Relaxed structures from a DFT study of these cases:
- the reaction O-H* + Ru(tmm)(CO)3 → O-Ru(CO)3(tmm·H)* (Ru(tmm)(CO)3 = tricarbonyl(trimethylenemethane)ruthenium) at a full inhibitor layer of bis(dimethylamino)dimethylsilane (bound by SiMe2(NMe2)2 + H* → SiC4H12N* + C2H7N; 2.3 per nm²), less one molecule per cell, on hydroxylated monoclinic ZrO2(-111), with 4.5 bridging OH per nm²
- tricarbonyl(trimethylenemethane)ruthenium adsorbed on a full inhibitor layer of bis(dimethylamino)dimethylsilane (bound by SiMe2(NMe2)2 + H* → SiC4H12N* + C2H7N; 2.3 per nm²), less one molecule per cell, on hydroxylated monoclinic ZrO2(-111), with 4.5 bridging OH per nm²
- the reaction Ru(tmm)(CO)3 → Ru(tmm)(CO)2* + CO (Ru(tmm)(CO)3 = tricarbonyl(trimethylenemethane)ruthenium) at a full inhibitor layer of bis(dimethylamino)dimethylsilane (bound by SiMe2(NMe2)2 + H* → SiC4H12N* + C2H7N; 2.3 per nm²), less one molecule per cell, on hydroxylated monoclinic ZrO2(-111), with 4.5 bridging OH per nm²
- the reaction O-H* + Ru(tmm)(CO)3 → O-Ru(CO)3(tmm·H)* (Ru(tmm)(CO)3 = tricarbonyl(trimethylenemethane)ruthenium) at a full inhibitor layer of bis(dimethylamino)dimethylsilane (bound by SiMe2(NMe2)2 + H* → SiC4H12N* + C2H7N; 2.3 per nm²) on hydroxylated monoclinic ZrO2(-111), with 4.5 bridging OH per nm²
- tricarbonyl(trimethylenemethane)ruthenium adsorbed on a full inhibitor layer of bis(dimethylamino)dimethylsilane (bound by SiMe2(NMe2)2 + H* → SiC4H12N* + C2H7N; 2.3 per nm²) on hydroxylated monoclinic ZrO2(-111), with 4.5 bridging OH per nm²
- the reaction Ru(tmm)(CO)3 → Ru(tmm)(CO)2* + CO (Ru(tmm)(CO)3 = tricarbonyl(trimethylenemethane)ruthenium) at a full inhibitor layer of bis(dimethylamino)dimethylsilane (bound by SiMe2(NMe2)2 + H* → SiC4H12N* + C2H7N; 2.3 per nm²) on hydroxylated monoclinic ZrO2(-111), with 4.5 bridging OH per nm²

They can include metastable forms and reference structures, such as a clean host or a free molecule. Learned potentials proposed many of the starting structures, and made any amorphous part.

A slab (C15H40N2O81RuSi2Zr36), relaxed in r2SCAN+rVV10 with the first 45 atoms held:
177
Lattice="11.9703 0 0 -4.9808 11.1149 0 0 0 30" pbc="T T F"
H 0.136 2.003 6.001
H 6.455 5.707 6.001
H 0.808 9.414 6
H 7.439 2.711 6.131
H 1.79 6.416 6.131
H -3.862 10.115 6.135
O -0.314 2.757 6.399
O 6.005 6.461 6.4
O 0.357 10.167 6.4
O 7.946 3.331 6.665
O 2.297 7.037 6.664
O -3.355 10.739 6.665
O 10.665 0.424 7.316
O 5.014 4.129 7.315
O -0.636 7.834 7.316
O 4.149 0.677 7.63
O 8.146 0.699 7.563
Zr 9.684 2.355 7.648
O -1.501 4.382 7.631
O 2.496 4.404 7.561
Zr 4.033 6.059 7.648
O -3.155 8.109 7.562
O 4.819 8.087 7.63
Zr -1.617 9.764 7.648
Zr 3.741 2.632 8.046
Zr -1.91 6.337 8.046
Zr 4.411 10.042 8.046
Zr 6.226 0.108 8.101
Zr 0.575 3.813 8.1
Zr 6.894 7.518 8.101
O 1.751 2.014 8.175
O 8.07 5.719 8.178
O 2.42 9.424 8.178
Zr 0.501 0.4 8.405
Zr 6.821 4.106 8.405
Zr 1.17 7.811 8.405
O 5.89 2.14 8.743
O 0.24 5.845 8.743
O 6.559 9.55 8.743
O -0.659 2.231 9.026
O 5.661 5.936 9.027
O 0.01 9.641 9.027
O 8.57 3.07 9.241
O 2.919 6.775 9.241
O -2.731 10.48 9.241
O 3.79 2.994 9.986
O -1.864 6.697 9.994
O 4.462 10.4 9.989
O 6.673 0.175 10.307
O 1.02 3.883 10.313
O 7.349 7.591 10.316
O 0.248 0.309 10.541
O 6.57 4.023 10.54
O 0.915 7.724 10.536
Zr 5.555 2.03 10.851
Zr -0.105 5.738 10.862
Zr 6.231 9.436 10.851
O 4.255 0.466 11.096
O -1.398 4.172 11.104
O 4.923 7.878 11.09
Zr 0.4 9.727 11.143
Zr -0.268 2.323 11.164
Zr 6.052 6.032 11.162
Zr 8.617 3.536 11.272
Zr 2.968 7.242 11.267
Zr -2.684 10.947 11.273
O 9.734 1.732 11.386
O 4.086 5.441 11.39
O -1.57 9.144 11.383
Zr 8.429 0.161 11.571
Zr 2.776 3.865 11.572
Zr -2.865 7.567 11.594
O 1.805 1.848 11.893
O 8.123 5.558 11.906
O 2.469 9.261 11.889
O 7.297 1.983 12.067
O 1.648 5.691 12.07
O -4.008 9.39 12.106
O 4.582 2.998 12.426
O -1.067 6.713 12.45
O 5.258 10.397 12.43
O -0.237 2.686 13.185
O 6.093 6.428 13.185
O 0.418 10.088 13.174
O 8.901 3.607 13.498
O 3.258 7.319 13.491
O -2.387 11.013 13.483
O 8.099 0.024 13.663
O 2.445 3.729 13.661
O -3.185 7.449 13.702
Zr 2.182 9.15 14.038
Zr 1.498 1.744 14.05
Zr 7.816 5.444 14.051
Zr 2.037 5.697 14.343
Zr 7.711 1.997 14.36
Zr 4.556 3.281 14.387
Zr -1.085 6.987 14.437
Zr -3.583 9.413 14.373
Zr 5.239 10.691 14.382
O 5.704 1.449 14.46
O 6.592 3.85 14.547
O 0.034 5.153 14.46
O 0.942 7.559 14.517
O 0.29 0.137 14.573
O 6.374 8.863 14.557
Zr 5.018 7.266 14.749
Zr -0.584 10.996 14.691
O 9.821 1.593 14.813
Zr -1.291 3.572 14.758
O 4.159 5.304 14.809
O -1.559 9.053 14.976
O 3.296 1.744 15.101
O -2.358 5.446 15.105
O 3.973 9.158 15.109
O 0.496 2.739 15.712
O 6.79 6.41 15.734
O 1.168 10.131 15.688
H 1.027 3.456 16.108
H 7.341 7.106 16.137
H 1.662 10.833 16.145
O 2.011 5.193 16.348
O 7.71 1.593 16.382
O -3.799 8.953 16.505
H 11.124 0.651 16.837
H 5.393 4.33 16.827
H 7.297 9.241 16.789
H 2.01 7.869 16.946
H 7.84 4.261 16.972
O -0.601 6.993 16.968
H 4.82 10.558 17.038
H 4.125 3.097 17.144
O 4.082 0.122 17.178
N 9.734 3.32 17.217
N 3.936 6.998 17.207
H 3.296 9.015 17.311
C 10.241 0.375 17.422
Si 8.923 1.719 17.448
Si 3.187 5.367 17.445
H 9.159 5.357 17.383
C 4.539 4.067 17.457
C -1.303 7.756 17.502
C 2.914 8.021 17.536
C 8.745 4.369 17.571
C -1.552 10.396 17.661
H -0.56 4.443 17.867
H 5.84 6.446 17.935
H 5.54 8.191 17.889
H -0.354 2.691 17.98
C -1.067 3.503 18.107
C 5.086 7.214 18.098
Ru -2.489 8.936 18.289
H 10.574 0.147 18.438
H 4.925 3.903 18.467
H 8.472 4.296 18.631
H 2.648 7.978 18.599
C 2.37 5.322 19.128
C 8.159 1.657 19.154
H 7.281 2.3 19.234
H -1.379 3.552 19.159
H 1.501 5.982 19.172
H 4.789 7.22 19.157
H 7.373 7.206 19.229
H 7.823 0.633 19.342
H 2.011 4.304 19.308
H 6.932 9.632 19.405
C 8.387 7.401 19.552
C -4.014 9.778 19.734
H 8.987 6.533 19.797
C 3.131 1.664 19.941
H 8.856 1.919 19.954
H 3.043 5.579 19.951
O 4.242 1.722 20.117
H -3.771 10.758 20.121
C -3.285 8.64 20.189
C -1.876 8.874 20.376
H -1.245 8.033 20.638
H -1.557 9.832 20.77

A slab (C14H40N2O80RuSi2Zr36), relaxed in r2SCAN+rVV10 with the first 45 atoms held:
175
Lattice="11.9703 0 0 -4.9808 11.1149 0 0 0 30" pbc="T T F"
H 0.136 2.003 6.001
H 6.455 5.707 6.001
H 0.808 9.414 6
H 7.439 2.711 6.131
H 1.79 6.416 6.131
H -3.862 10.115 6.135
O -0.314 2.757 6.399
O 6.005 6.461 6.4
O 0.357 10.167 6.4
O 7.946 3.331 6.665
O 2.297 7.037 6.664
O -3.355 10.739 6.665
O 10.665 0.424 7.316
O 5.014 4.129 7.315
O -0.636 7.834 7.316
O 4.149 0.677 7.63
O 8.146 0.699 7.563
Zr 9.684 2.355 7.648
O -1.501 4.382 7.631
O 2.496 4.404 7.561
Zr 4.033 6.059 7.648
O -3.155 8.109 7.562
O 4.819 8.087 7.63
Zr -1.617 9.764 7.648
Zr 3.741 2.632 8.046
Zr -1.91 6.337 8.046
Zr 4.411 10.042 8.046
Zr 6.226 0.108 8.101
Zr 0.575 3.813 8.1
Zr 6.894 7.518 8.101
O 1.751 2.014 8.175
O 8.07 5.719 8.178
O 2.42 9.424 8.178
Zr 0.501 0.4 8.405
Zr 6.821 4.106 8.405
Zr 1.17 7.811 8.405
O 5.89 2.14 8.743
O 0.24 5.845 8.743
O 6.559 9.55 8.743
O -0.659 2.231 9.026
O 5.661 5.936 9.027
O 0.01 9.641 9.027
O 8.57 3.07 9.241
O 2.919 6.775 9.241
O -2.731 10.48 9.241
O 3.79 2.994 9.987
O -1.864 6.698 9.994
O 4.462 10.4 9.989
O 6.673 0.175 10.308
O 1.02 3.883 10.313
O 7.349 7.591 10.316
O 0.248 0.309 10.541
O 6.57 4.024 10.54
O 0.915 7.724 10.536
Zr 5.555 2.03 10.851
Zr -0.105 5.738 10.863
Zr 6.231 9.435 10.851
O 4.255 0.466 11.096
O -1.399 4.172 11.103
O 4.923 7.878 11.089
Zr 0.401 9.728 11.143
Zr -0.267 2.323 11.164
Zr 6.052 6.032 11.162
Zr 8.617 3.536 11.272
Zr 2.968 7.242 11.267
Zr -2.685 10.947 11.272
O 9.734 1.732 11.386
O 4.086 5.441 11.39
O -1.57 9.144 11.382
Zr 8.429 0.16 11.571
Zr 2.776 3.865 11.572
Zr -2.865 7.568 11.593
O 1.805 1.848 11.892
O 8.123 5.558 11.906
O 2.469 9.261 11.889
O 7.297 1.983 12.068
O 1.648 5.692 12.071
O -4.008 9.39 12.106
O 4.583 2.998 12.427
O -1.067 6.714 12.45
O 5.258 10.396 12.431
O -0.237 2.686 13.184
O 6.093 6.428 13.186
O 0.418 10.088 13.174
O 8.901 3.608 13.497
O 3.259 7.319 13.493
O -2.388 11.013 13.483
O 8.1 0.024 13.664
O 2.446 3.729 13.661
O -3.184 7.45 13.702
Zr 1.498 1.744 14.049
Zr 7.817 5.445 14.05
Zr 2.182 9.149 14.039
Zr 2.037 5.697 14.343
Zr 7.711 1.997 14.359
Zr 4.556 3.281 14.387
Zr -1.085 6.988 14.438
Zr -3.583 9.414 14.373
Zr 5.238 10.69 14.383
O 5.704 1.449 14.458
O 6.593 3.85 14.546
O 0.034 5.153 14.459
O 0.942 7.559 14.516
O 0.289 0.138 14.57
O 6.375 8.863 14.559
Zr -0.583 10.996 14.691
O 9.82 1.593 14.814
Zr -1.291 3.573 14.756
O 4.16 5.303 14.809
Zr 5.018 7.265 14.751
O -1.559 9.055 14.975
O 3.296 1.742 15.099
O -2.357 5.447 15.103
O 3.973 9.157 15.112
O 0.496 2.739 15.713
O 6.791 6.409 15.735
O 1.169 10.13 15.689
H 1.027 3.458 16.105
H 7.341 7.105 16.138
H 1.663 10.83 16.147
O 2.012 5.191 16.347
O 7.708 1.595 16.383
O -3.796 8.968 16.507
H 11.122 0.653 16.836
H 5.399 4.306 16.833
H 7.297 9.248 16.787
H 2.018 7.863 16.945
H 7.837 4.27 16.966
O -0.608 6.996 16.966
H 4.819 10.564 17.049
H 4.112 3.085 17.12
O 4.101 0.138 17.188
N 9.729 3.327 17.213
N 3.942 6.987 17.209
H 3.304 9.004 17.325
C 10.241 0.383 17.425
Si 8.923 1.726 17.447
C 4.534 4.046 17.448
Si 3.191 5.356 17.442
H 9.155 5.364 17.382
C -1.308 7.761 17.5
C 2.92 8.009 17.54
C 8.74 4.376 17.567
C -1.533 10.409 17.662
H -0.563 4.452 17.858
H 5.844 6.432 17.94
H 5.549 8.176 17.892
H -0.36 2.7 17.974
C -1.071 3.513 18.102
C 5.092 7.201 18.101
Ru -2.481 8.954 18.287
H 10.575 0.162 18.442
H 4.902 3.863 18.462
H 8.464 4.301 18.626
H 2.648 7.957 18.602
C 2.382 5.303 19.129
C 8.162 1.669 19.154
H 7.274 2.299 19.225
H -1.382 3.564 19.154
H 1.488 5.928 19.168
H 4.793 7.208 19.159
H 2.068 4.273 19.327
H 7.349 7.288 19.267
H 7.844 0.641 19.356
H 6.971 9.727 19.421
C 8.371 7.46 19.577
C -3.968 9.849 19.735
H 8.95 6.58 19.827
H 8.856 1.953 19.95
H 3.047 5.597 19.944
H -3.697 10.825 20.117
C -3.263 8.698 20.197
C -1.847 8.9 20.368
H -1.234 8.046 20.63
H -1.503 9.855 20.747
